Relaxed structures from a DFT study of the aqueous equilibrium [Ni(NH2OH)(H2O)5]²⁺ ⇌ [Ni(NH2O)(H2O)5]⁺ + H⁺; ligand, in any protonation state: hydroxylamine

They can include metastable forms and fragments. Learned potentials proposed many of the starting structures.

A dissolved species (13 H, 1 N, 1 Ni and 6 O atoms, charge +2, triplet), relaxed in B3LYP-D4 in a continuum of water:
21
pbc="F F F"
Ni 0.034 0.019 0.351
N -0.405 -0.831 -1.503
O -0.627 0.182 -2.468
H -1.249 -1.413 -1.445
H 0.359 -1.43 -1.838
O -1.004 1.742 -0.222
O 0.499 0.853 2.22
O 0.975 -1.749 0.963
O 1.836 0.839 -0.347
O -1.731 -0.696 1.234
H 1.369 -1.669 1.847
H -2.541 -0.321 0.85
H 1.798 1.18 -1.256
H 1.087 1.624 2.172
H -1.103 1.701 -1.192
H -1.843 -1.659 1.181
H 1.695 -2.061 0.39
H 2.582 0.217 -0.338
H -0.533 2.572 -0.04
H -0.273 1.145 2.731
H -0.927 -0.244 -3.291

A dissolved species (13 H, 1 N, 1 Ni and 6 O atoms, charge +2, triplet), relaxed in B3LYP-D4 in a continuum of water:
21
pbc="F F F"
Ni 0.202 -0.148 0.103
N -1.839 0.238 -0.058
O -2.155 0.718 -1.354
H -2.386 -0.614 0.111
H -2.138 0.939 0.629
O 0.442 1.458 1.432
O 2.249 -0.588 0.211
O 0.585 1.054 -1.571
O -0.02 -1.837 -1.127
O -0.161 -1.383 1.759
H -3.101 0.949 -1.37
H 0.107 2.306 1.096
H 1.372 1.625 1.658
H 2.829 0.092 -0.171
H 2.587 -0.74 1.109
H -0.285 1.312 -1.928
H 1.036 1.887 -1.357
H -0.548 -1.69 -1.928
H 0.835 -2.17 -1.445
H 0.107 -2.307 1.625
H 0.281 -1.1 2.576

A dissolved species (13 H, 1 N, 1 Ni and 6 O atoms, charge +2, triplet), relaxed in B3LYP-D4 in a continuum of water:
21
pbc="F F F"
Ni 0.279 -0.156 0.133
N -1.726 0.384 -0.025
O -2.08 0.42 -1.397
H -2.338 -0.29 0.45
H -1.912 1.309 0.382
O 0.657 1.358 1.532
O 2.289 -0.747 0.183
O 0.745 1.078 -1.501
O -0.113 -1.74 -1.186
O -0.047 -1.456 1.743
H -3.017 0.677 -1.459
H 0.288 2.228 1.309
H 1.605 1.512 1.68
H 2.916 -0.097 -0.175
H 2.621 -0.968 1.068
H -0.069 1.27 -2.001
H 1.103 1.945 -1.248
H -0.793 -1.493 -1.836
H 0.662 -2.003 -1.71
H -0.439 -1.028 2.522
H -0.633 -2.203 1.536

A dissolved species (13 H, 1 N, 1 Ni and 6 O atoms, charge +2, triplet), relaxed in B3LYP-D4 in a continuum of water:
21
pbc="F F F"
Ni -0.087 0.156 -0.297
N -0.411 -0.606 2.427
O -1.075 0.129 1.456
H -0.946 -0.605 3.308
H -0.278 -1.588 2.132
O -0.378 2.227 -0.424
O 0.309 -1.905 -0.098
O 0.833 0.268 -2.181
O -1.865 -0.31 -1.302
O 1.721 0.493 0.733
H 2.484 -0.016 0.414
H -2.641 -0.256 -0.72
H -0.982 2.556 0.262
H -0.29 -2.464 -0.62
H 0.986 -0.597 -2.595
H 2.005 1.422 0.718
H -0.753 2.534 -1.266
H 1.206 -2.188 -0.342
H 1.703 0.701 -2.169
H 0.527 -0.217 2.62
H -2.068 0.264 -2.058

A dissolved species (13 H, 1 N, 1 Ni and 6 O atoms, charge +2, triplet), relaxed in B3LYP-D4 in a continuum of water:
21
pbc="F F F"
Ni -0.034 0.398 0.276
N -0.04 -1.932 -1.617
O -0.414 -1.609 -0.277
H 0.903 -2.335 -1.585
H -0.046 -0.174 -2.111
O -2.079 0.777 0.383
O 0.307 2.376 0.81
O 0.002 -0.157 2.278
O 2.03 0.114 0.21
O -0.092 0.759 -1.763
H -0.684 -2.664 -1.93
H -0.146 -2.325 0.329
H -2.562 0.148 0.945
H -2.521 0.738 -0.481
H 1.155 2.729 0.494
H -0.369 2.995 0.488
H -0.589 -0.891 2.515
H -0.232 0.566 2.883
H 2.359 -0.49 0.897
H 2.366 -0.242 -0.629
H 0.687 1.219 -2.116

A dissolved species (13 H, 1 N, 1 Ni and 6 O atoms, charge +2, triplet), relaxed in B3LYP-D4 in a continuum of water:
21
pbc="F F F"
Ni -0.086 0.157 -0.294
N -0.427 -0.607 2.428
O -1.086 0.127 1.453
H -0.975 -0.618 3.301
H -0.28 -1.586 2.129
O -0.376 2.229 -0.418
O 0.312 -1.903 -0.095
O 0.843 0.269 -2.172
O -1.864 -0.308 -1.299
O 1.717 0.496 0.743
H 2.477 -0.028 0.443
H -2.649 -0.172 -0.743
H -0.998 2.553 0.254
H -0.274 -2.46 -0.633
H 0.959 -0.594 -2.603
H 2.011 1.421 0.714
H -0.727 2.543 -1.268
H 1.214 -2.181 -0.325
H 1.732 0.661 -2.147
H 0.504 -0.209 2.637
H -2.026 0.211 -2.104

A dissolved species with 12 outer waters (37 H, 1 N, 1 Ni and 18 O atoms, charge +2, triplet), relaxed in B3LYP-D4 in a continuum of water:
57
pbc="F F F"
Ni 0.042 0.61 0.758
N -0.526 -0.461 -0.942
O -0.787 0.396 -2.048
H -1.393 -0.979 -0.747
H 0.181 -1.143 -1.242
O -0.979 2.283 -0.083
O 0.61 1.777 2.447
O 0.95 -1.119 1.532
O 1.834 1.343 -0.089
O -1.739 0.068 1.773
H 1.515 -0.873 2.302
H -2.532 0.383 1.279
H 1.903 1.246 -1.07
H 0.796 2.691 2.147
H -0.955 2.092 -1.04
H -1.802 -0.919 1.835
H 1.574 -1.548 0.885
H 2.651 0.913 0.284
H -0.428 3.085 0.06
H -0.116 1.831 3.121
H -1.346 -0.126 -2.692
O -0.195 -2.991 -3.541
H -0.999 -2.426 -3.503
H -0.408 -3.768 -3.002
O 2.584 0.103 3.358
H 1.968 0.861 3.231
H 2.704 -0.002 4.313
O -1.34 -2.603 1.971
H -1.565 -3.113 1.178
H -0.422 -2.282 1.82
O 2.737 -2.178 -0.161
H 3.006 -3.099 -0.028
H 2.524 -2.084 -1.133
O 3.993 0.067 0.927
H 3.716 -0.799 0.554
H 3.687 0.04 1.858
O -1.475 1.469 4.121
H -2.124 2.186 4.19
H -1.785 0.907 3.374
O 1.118 3.895 0.68
H 1.576 4.73 0.504
H 1.664 3.179 0.286
O -3.603 1.246 0.168
H -4.369 1.737 0.502
H -2.897 1.906 0.012
O 2.191 -1.823 -2.753
H 2.1 -0.853 -2.872
H 1.325 -2.207 -3.03
O 1.773 0.945 -2.788
H 1.983 1.617 -3.454
H 0.791 0.88 -2.751
O -2.362 -1.255 -3.409
H -2.974 -1.335 -2.633
H -2.9 -0.98 -4.168
O -3.531 -1.291 -0.993
H -4.268 -1.833 -0.675
H -3.677 -0.393 -0.623

A dissolved species with 12 outer waters (37 H, 1 N, 1 Ni and 18 O atoms, charge +2, triplet), relaxed in B3LYP-D4 in a continuum of water:
57
pbc="F F F"
Ni -0.383 0.19 -0.177
N -0.769 -0.868 2.467
O -1.319 0.119 1.653
H -1.094 -0.723 3.453
H -1.031 -1.806 2.133
O -0.717 2.299 -0.262
O -0.171 -1.891 -0.12
O 0.579 0.399 -2.028
O -2.219 -0.027 -1.259
O 1.385 0.34 0.959
H 2.189 -0.067 0.556
H -2.971 0.119 -0.634
H -1.529 2.596 0.239
H -0.753 -2.291 -0.804
H 0.727 -0.457 -2.516
H 1.616 1.292 1.04
H -0.919 2.512 -1.197
H 0.739 -2.208 -0.359
H 1.45 0.862 -1.97
H 0.261 -0.799 2.436
H -2.262 0.688 -1.929
O -1.401 2.028 -2.969
H -1.464 2.44 -3.843
H -0.588 1.474 -2.97
O 3.669 -0.473 -0.348
H 4.522 -0.427 0.109
H 3.604 0.341 -0.903
O -3.825 0.434 0.867
H -3.003 0.167 1.359
H -4.552 -0.102 1.216
O 2.91 1.787 -1.65
H 2.625 2.394 -0.926
H 3.317 2.34 -2.334
O -2.926 3.088 1.074
H -2.5 3.026 1.956
H -3.447 2.259 1.011
O -1.343 2.288 3.249
H -1.237 1.546 2.594
H -0.482 2.732 3.276
O -1.742 0.098 4.943
H -1.157 0.03 5.713
H -1.595 1.003 4.584
O 0.846 -1.977 -3.276
H 1.397 -2.372 -2.561
H -0.063 -2.287 -3.082
O -1.753 -2.509 -2.307
H -2.484 -3.135 -2.411
H -2.154 -1.642 -2.067
O 3.403 -5.131 -0.387
H 3.353 -5.761 -1.124
H 2.96 -5.584 0.348
O 2.237 -2.707 -1.013
H 2.876 -1.99 -0.797
H 2.662 -3.564 -0.777
O 1.776 3.031 0.51
H 0.821 3.019 0.259
H 1.932 3.856 0.994

A dissolved species (12 H, 1 N, 1 Ni and 6 O atoms, charge +1, triplet), relaxed in B3LYP-D4 in a continuum of water:
20
pbc="F F F"
Ni -0.015 0.034 -0.273
N 0.641 0.627 1.597
O -0.212 -0.066 2.507
H 0.561 1.635 1.772
H 1.616 0.38 1.805
O -0.154 -1.866 0.673
O -0.016 1.929 -1.185
O -0.826 -0.744 -2.056
O 1.896 -0.301 -1.08
O -1.899 0.442 0.623
H 0.676 -2.368 0.643
H -0.19 -1.424 1.587
H 0.87 2.321 -1.254
H -0.546 2.583 -0.7
H -1.375 -0.107 -2.543
H -1.394 -1.52 -1.92
H 2.57 -0.557 -0.429
H 1.909 -1.004 -1.75
H -1.538 0.234 1.545
H -2.574 -0.23 0.438

A dissolved species (10 H, 1 N, 1 Ni and 5 O atoms, charge +1, triplet), relaxed in B3LYP-D4 in a continuum of water:
17
pbc="F F F"
Ni -0.081 0.089 -0.055
N 1.595 0.262 -1.187
O 0.791 1.427 -1.305
H 2.518 0.497 -0.808
H 1.718 -0.186 -2.101
O 0.836 0.934 1.658
O -1.209 -0.779 -1.62
O -0.309 -1.732 0.994
O -1.912 0.787 0.733
H 1.369 1.717 1.444
H -1.062 -1.733 -1.726
H 0.531 -2.154 1.237
H -2.594 0.947 0.061
H -1.012 -0.392 -2.489
H -1.832 1.621 1.223
H -0.793 -1.632 1.83
H 1.446 0.328 2.11

A dissolved species (12 H, 1 N, 1 Ni and 6 O atoms, charge +1, triplet), relaxed in B3LYP-D4 in a continuum of water:
20
pbc="F F F"
Ni -0.042 -0.206 0.147
N 0.247 1.007 -1.504
O 0.628 2.267 -0.956
H -0.59 1.138 -2.083
H 0.984 0.687 -2.142
O 1.718 0.775 0.835
O 1.042 -1.845 -0.598
O -1.855 -1.082 -0.467
O -0.232 -1.256 1.963
O -1.079 1.52 0.826
H -1.151 -1.355 2.262
H 2.533 0.342 0.537
H -0.501 2.125 0.254
H 1.036 -1.928 -1.565
H -2.567 -0.428 -0.565
H -0.886 1.753 1.747
H 0.728 -2.702 -0.265
H 1.555 1.549 0.197
H -1.8 -1.527 -1.329
H 0.233 -0.834 2.704

A dissolved species (12 H, 1 N, 1 Ni and 6 O atoms, charge +1, triplet), relaxed in B3LYP-D4 in a continuum of water:
20
pbc="F F F"
Ni 0.175 0.131 0.316
N -1.466 -0.948 -1.702
O -1.073 -1.317 -0.412
H -1.01 0.014 -1.883
H -2.49 -0.88 -1.774
O -1.453 1.102 1.31
O -0.123 1.234 -1.34
O 0.441 -1.041 2.077
O 1.904 -0.868 -0.45
O 1.456 1.574 1.223
H -1.146 -1.633 -2.401
H -2.274 0.615 1.132
H -1.609 1.991 0.953
H 0.691 1.312 -1.858
H -0.125 -0.741 2.808
H 0.202 -1.973 1.944
H 1.647 -1.73 -0.816
H 2.296 -0.389 -1.199
H 2.335 1.229 1.448
H 1.623 2.318 0.623

A dissolved species (10 H, 1 N, 1 Ni and 5 O atoms, charge +1, triplet), relaxed in B3LYP-D4 in a continuum of water:
17
pbc="F F F"
Ni 0.132 -0.346 0.012
N -0.382 0.884 1.618
O -1.737 0.657 1.972
H -0.295 1.878 1.382
H 0.186 0.731 2.459
O -0.461 0.977 -1.466
O 2.095 0.369 -0.032
O 0.813 -1.813 -1.31
O -1.519 -1.318 0.407
H -1.41 1.186 -1.428
H -2.033 -1.556 -0.377
H 2.768 -0.309 -0.212
H 1.282 -1.493 -2.098
H 2.421 0.853 0.745
H 0.098 -2.38 -1.643
H -1.947 -0.154 1.397
H -0.008 1.836 -1.426

A dissolved species with 12 outer waters (36 H, 1 N, 1 Ni and 18 O atoms, charge +1, triplet), relaxed in B3LYP-D4 in a continuum of water:
56
pbc="F F F"
Ni 0.445 0.266 1.312
N -0.943 -1.404 -0.614
O -1.012 -1.154 0.759
H -0.383 -0.63 -1.031
H -1.889 -1.372 -1.034
O -1.045 1.594 2.069
O 0.303 1.064 -0.555
O 0.574 -0.671 3.217
O 1.998 -1.032 0.648
O 1.866 1.628 2.072
H -0.488 -2.317 -0.815
H -1.936 1.205 1.92
H -1.02 2.394 1.492
H 1.176 1.105 -0.97
H 0.166 -0.136 3.915
H 0.092 -1.533 3.22
H 1.903 -1.973 0.959
H 2.036 -1.094 -0.338
H 2.78 1.271 1.989
H 1.893 2.547 1.706
O -0.518 3.464 0.128
H -1.124 3.793 -0.572
H -0.167 2.585 -0.224
O -0.686 -2.999 2.591
H -1.488 -3.408 2.947
H -0.96 -2.43 1.816
O -3.259 0.107 1.3
H -3.83 -0.351 1.935
H -2.47 -0.492 1.149
O -1.497 1.348 -2.508
H -2.272 0.827 -2.199
H -0.841 1.288 -1.753
O 1.834 4.217 1.169
H 0.967 4.11 0.698
H 2.483 4.394 0.471
O 1.69 -3.643 1.325
H 1.376 -3.853 0.417
H 0.867 -3.6 1.859
O 2.06 -1.428 -2.085
H 2.917 -1.403 -2.538
H 1.408 -1.011 -2.707
O 4.195 0.181 1.736
H 3.532 -0.375 1.26
H 4.803 0.495 1.05
O 0.214 -0.406 -3.812
H -0.46 0.201 -3.418
H -0.296 -1.128 -4.208
O -3.519 -0.256 -1.435
H -3.668 -0.057 -0.482
H -4.394 -0.42 -1.818
O -2.224 3.96 -2.045
H -1.996 3.039 -2.329
H -1.861 4.535 -2.734
O 0.743 -3.674 -1.273
H 1.327 -3 -1.699
H 0.599 -4.368 -1.933

A dissolved species with 12 outer waters (36 H, 1 N, 1 Ni and 18 O atoms, charge +1, triplet), relaxed in B3LYP-D4 in a continuum of water:
56
pbc="F F F"
Ni -0.629 0.25 -0.792
N 0.463 0.596 0.94
O 0.497 -0.553 1.777
H 0.07 1.372 1.484
H 1.431 0.865 0.727
O -0.683 -1.757 -0.12
O -0.734 2.295 -1.314
O -1.765 -0.4 -2.501
O 1.12 0.046 -1.953
O -2.499 0.593 0.133
H -0.132 -2.42 -0.604
H -0.211 -1.526 0.751
H 0.096 2.609 -1.75
H -0.878 2.857 -0.505
H -2.182 0.392 -2.926
H -2.498 -0.949 -2.156
H 1.97 -0.158 -1.473
H 0.994 -0.664 -2.632
H -2.496 0.946 1.058
H -3.047 -0.215 0.124
O 2.82 -1.622 1.569
H 3.329 -1.5 2.384
H 1.901 -1.199 1.721
O 3.023 -3.801 -0.056
H 3.062 -4.616 0.467
H 2.956 -3.069 0.606
O 1.211 1.961 5.291
H 2.095 1.563 5.325
H 1.345 2.804 4.829
O 0.74 -3.642 -1.498
H 1.594 -3.75 -0.998
H 0.308 -4.509 -1.47
O -2.558 2.049 -3.354
H -1.99 2.334 -2.599
H -3.46 2.304 -3.106
O -2.332 1.781 2.555
H -1.732 1.258 3.165
H -3.132 1.986 3.062
O -0.646 0.302 3.981
H -0.17 -0.089 3.185
H 0.016 0.872 4.43
O -1.221 3.703 0.932
H -1.592 3.065 1.589
H -0.427 4.069 1.351
O 3.468 -0.369 -0.742
H 3.326 -0.78 0.149
H 3.875 0.492 -0.567
O 0.323 -1.931 -3.646
H 0.466 -2.631 -2.97
H -0.544 -1.537 -3.414
O -3.324 -1.958 -0.693
H -3.853 -2.753 -0.532
H -2.414 -2.152 -0.366
O 1.613 2.652 -2.656
H 1.481 2.866 -3.592
H 1.555 1.669 -2.601
